Relaxed surfaces of LuCuZn2O4 (P-3m1)

Miller indices refer to the conventional cell with roughly a = 3.3 Å, c = 10.8 Å. A slab's termination, or an adsorbate's site, needn't be the most stable one. Unless it was free, the lattice is the bulk crystal's, which may come from another functional.

A (10-10) slab (4 Cu, 4 Lu, 16 O and 8 Zn atoms), relaxed in r2SCAN:
32
Lattice="3.3351 0 0 0 10.8119 0 0 0 25.8304" pbc="T T F"
O 0 9.795 7.635
Zn 0 7.989 8.052
Lu 1.668 0.006 8.557
O 1.668 7.249 8.647
O 1.668 3.611 8.743
Cu 1.668 5.401 8.741
O 0 1.105 9.502
Zn 0 3.111 9.515
O 1.668 9.76 10.43
Zn 1.668 7.791 10.625
Lu 0 0.078 11.452
O 0 3.57 11.528
Cu 0 5.407 11.488
O 0 7.258 11.483
Zn 1.668 3.06 12.398
O 1.668 1.083 12.466
Zn 0 7.752 13.432
O 0 9.728 13.365
O 1.668 3.554 14.348
Cu 1.668 5.405 14.342
O 1.668 7.242 14.303
Lu 1.668 10.734 14.378
Zn 0 3.021 15.206
O 0 1.052 15.4
Zn 1.668 7.701 16.315
O 1.668 9.707 16.328
Cu 0 5.411 17.09
O 0 7.201 17.087
O 0 3.563 17.183
Lu 0 10.806 17.273
Zn 1.668 2.823 17.778
O 1.668 1.017 18.196

A (11-20) slab (7 Cu, 7 Lu, 28 O and 14 Zn atoms), relaxed in r2SCAN:
56
Lattice="5.7766 0 0 0 10.8119 0 0 0 25.2453" pbc="T T F"
O 1.819 1.102 7.616
O 3.957 9.709 7.616
Lu 0 0 7.677
O 5.717 3.608 7.693
O 0.059 7.204 7.693
Cu 0 5.406 7.767
Zn 1.651 2.928 7.987
Zn 4.125 7.883 7.987
Lu 2.888 0 9.142
O 4.84 1.084 9.208
O 0.937 9.728 9.208
Zn 4.768 3.09 9.283
Zn 1.008 7.722 9.283
O 2.859 3.569 9.361
Cu 2.888 5.406 9.383
O 2.918 7.242 9.361
O 1.931 1.069 10.924
O 3.846 9.743 10.924
Lu 0 0 10.951
Zn 1.877 3.018 11.01
O 5.747 3.561 10.974
Cu 0 5.406 10.959
O 0.03 7.251 10.974
Zn 3.899 7.794 11.01
Lu 2.888 0 12.623
O 4.824 1.083 12.623
Zn 4.787 3.049 12.623
O 2.872 3.569 12.623
Cu 2.888 5.406 12.623
O 2.905 7.243 12.623
Zn 0.99 7.763 12.623
O 0.953 9.728 12.623
Zn 1.877 3.018 14.235
Zn 3.899 7.794 14.235
Lu 0 0 14.295
O 1.931 1.069 14.321
O 5.747 3.561 14.271
Cu 0 5.406 14.287
O 0.03 7.251 14.271
O 3.846 9.743 14.321
O 2.859 3.569 15.885
Cu 2.888 5.406 15.863
O 2.918 7.242 15.885
O 4.84 1.084 16.038
Zn 4.768 3.09 15.962
Zn 1.008 7.722 15.962
O 0.937 9.728 16.038
Lu 2.888 0 16.104
Zn 1.651 2.928 17.258
Zn 4.125 7.883 17.258
Cu 0 5.406 17.478
Lu 0 0 17.568
O 1.819 1.102 17.63
O 5.717 3.608 17.552
O 0.059 7.204 17.552
O 3.957 9.709 17.63

A (11-21) slab (14 Cu, 14 Lu, 56 O and 28 Zn atoms), relaxed in r2SCAN:
112
Lattice="11.3146 0 0 -2.9492 11.1704 0 0 0 26.7764" pbc="T T F"
O 0.506 2.889 7.584
Lu 1.228 0.828 7.716
O -1.36 9.871 7.806
Zn 1.542 4.344 8.156
O 1.852 6.146 8.245
O 3.213 0.965 8.344
Cu 3.533 6.693 8.641
Zn 0.351 10.158 8.552
Cu 4.962 1.388 8.653
O 6.704 1.765 8.815
O 5.21 7.323 8.839
O 8.783 4.198 9.105
O 7.25 9.874 9.088
Zn 7.04 3.566 9.187
Lu 8.952 8.489 9.181
Zn 5.562 9.103 9.183
Lu 10.364 2.823 9.264
O -0.982 6.912 9.474
O 0.619 1.139 9.642
Zn 0.901 7.081 9.646
O 2.407 3.651 9.876
O 1.019 9.123 9.948
Zn 2.497 1.766 10.15
Cu 4.15 4.153 10.147
Cu 2.745 9.624 10.248
Zn 7.409 0.925 10.405
O 5.919 4.548 10.426
Zn 5.937 6.529 10.444
O 4.484 10.126 10.474
O 9.288 1.51 10.636
O 7.787 7.13 10.643
Lu 9.312 5.549 10.734
Lu 7.742 11.006 10.864
O -0.423 3.911 10.978
O -1.935 9.482 11.03
Zn 1.424 4.447 11.402
O 1.449 6.393 11.475
Zn -0.084 9.872 11.474
O 2.978 0.679 11.644
Cu 4.733 1.182 11.848
Cu 3.213 6.826 11.754
O 6.481 1.708 12.011
Zn 6.472 3.695 12.138
O 4.971 7.265 12.067
Zn 4.939 9.227 12.2
O 8.322 4.223 12.392
Lu 9.815 2.623 12.533
O 6.802 9.769 12.45
Lu 8.317 8.156 12.558
O 0.005 0.988 12.718
O -1.446 6.602 12.687
Zn 0.415 7.085 12.997
Zn 1.838 1.484 13.082
O 1.93 3.467 13.052
O 0.485 9.066 13.149
Cu 3.679 3.947 13.34
Cu 2.229 9.561 13.437
O 5.422 4.443 13.628
Zn 7.019 0.854 13.694
O 3.978 10.042 13.725
Zn 5.493 6.423 13.779
O 8.852 1.351 14.059
O 7.354 6.907 14.09
Lu 8.905 5.352 14.218
Lu 7.407 10.886 14.244
O -0.895 3.74 14.326
O -2.414 9.286 14.385
Zn 0.969 4.282 14.576
Zn -0.564 9.814 14.639
O 0.936 6.244 14.71
O 2.376 0.63 14.766
Cu 4.124 1.157 14.928
Cu 2.695 6.683 15.023
O 5.879 1.66 15.133
Zn 5.992 3.637 15.303
O 4.458 7.116 15.301
Zn 4.483 9.062 15.374
O 7.842 4.026 15.747
O 6.331 9.598 15.799
Lu 9.48 2.503 15.913
Lu 7.911 7.96 16.042
O 10.884 0.828 16.14
O 9.435 6.379 16.133
O 1.423 3.382 16.303
Zn -0.03 6.98 16.332
Zn 1.448 1.414 16.372
O -0.011 8.961 16.351
Cu 3.163 3.885 16.529
Zn 6.36 0.572 16.627
Cu 1.758 9.355 16.629
O 4.889 4.386 16.828
O 3.5 9.858 16.901
O 8.238 1.199 17.134
Zn 5.007 6.427 17.13
O 6.89 6.597 17.303
Lu 6.858 10.686 17.512
Zn 0.346 4.406 17.593
Lu 8.27 5.02 17.595
Zn -1.132 9.943 17.589
O 9.973 3.635 17.689
O 8.44 9.311 17.672
O 0.698 6.186 17.937
O 2.153 0.573 17.962
Cu 3.895 0.95 18.124
Cu 2.375 6.816 18.135
Zn 5.557 3.351 18.224
O 5.644 1.373 18.433
O 4.056 7.363 18.531
Zn 4.365 9.165 18.62
O 7.267 3.638 18.971
Lu 7.629 1.51 19.06
O 5.401 10.62 19.193

A (01-11) slab (8 Cu, 8 Lu, 32 O and 16 Zn atoms), relaxed in r2SCAN with the first 26 atoms held:
64
Lattice="6.6702 0 0 -1.6675 11.191 0 0 0 26.4017" pbc="T T F"
O 1.668 4.198 11.356
O 5.003 4.198 11.356
O 1.668 10.631 11.631
O 5.003 10.631 11.631
Zn 1.668 8.742 12.135
Zn 5.003 8.742 12.135
Lu 1.668 0.745 12.279
Lu 5.003 0.745 12.279
Zn 0 3.94 12.422
Zn 3.335 3.94 12.422
O 0 2.051 12.926
O 3.335 2.051 12.926
O 0 8.484 13.201
O 3.335 8.484 13.201
Cu 0 6.714 13.674
Cu 3.335 6.714 13.674
O 0 4.943 14.147
O 3.335 4.943 14.147
O 1.668 0.186 14.421
O 5.003 0.186 14.421
Zn 0 9.487 14.926
Zn 3.335 9.487 14.926
Lu 0 1.491 15.069
Lu 3.335 1.491 15.069
Zn 1.668 4.685 15.212
Zn 5.003 4.685 15.212
O 1.073 6.674 8.068
Cu 0.207 5.089 8.337
Cu 2.506 5.554 8.524
O -0.088 3.355 8.709
O 3.272 3.914 8.844
O -0.014 9.845 8.924
O 3.355 9.809 8.936
Zn 0.192 7.965 9.196
Zn 3.387 7.989 9.485
Lu 1.672 10.996 9.513
Lu 5.004 11.053 9.491
Zn 1.646 3.129 9.566
Zn 4.886 3.188 9.553
O 1.694 1.226 10.114
O 4.958 1.231 10.115
O 5.125 7.727 10.403
O 1.746 7.754 10.541
Cu 5.069 5.962 10.879
Cu 1.712 5.976 10.974
O 1.667 2.836 15.783
O 5.002 2.749 15.899
O 1.664 9.147 16.04
O 5.008 9.2 16.033
Cu 1.668 7.365 16.502
Cu 5.002 7.426 16.471
O 5.002 5.667 17.001
O 1.666 5.599 17.064
O 0.166 0.896 17.177
O 3.165 0.889 17.174
Zn 1.958 10.258 17.57
Zn 4.711 10.27 17.587
Lu 1.667 2.313 17.845
Zn -0.048 4.963 17.774
Zn 3.382 4.966 17.773
Lu 5.001 1.911 18.029
O -0.08 3.31 18.601
O 3.414 3.311 18.598
O 3.327 10.803 18.731
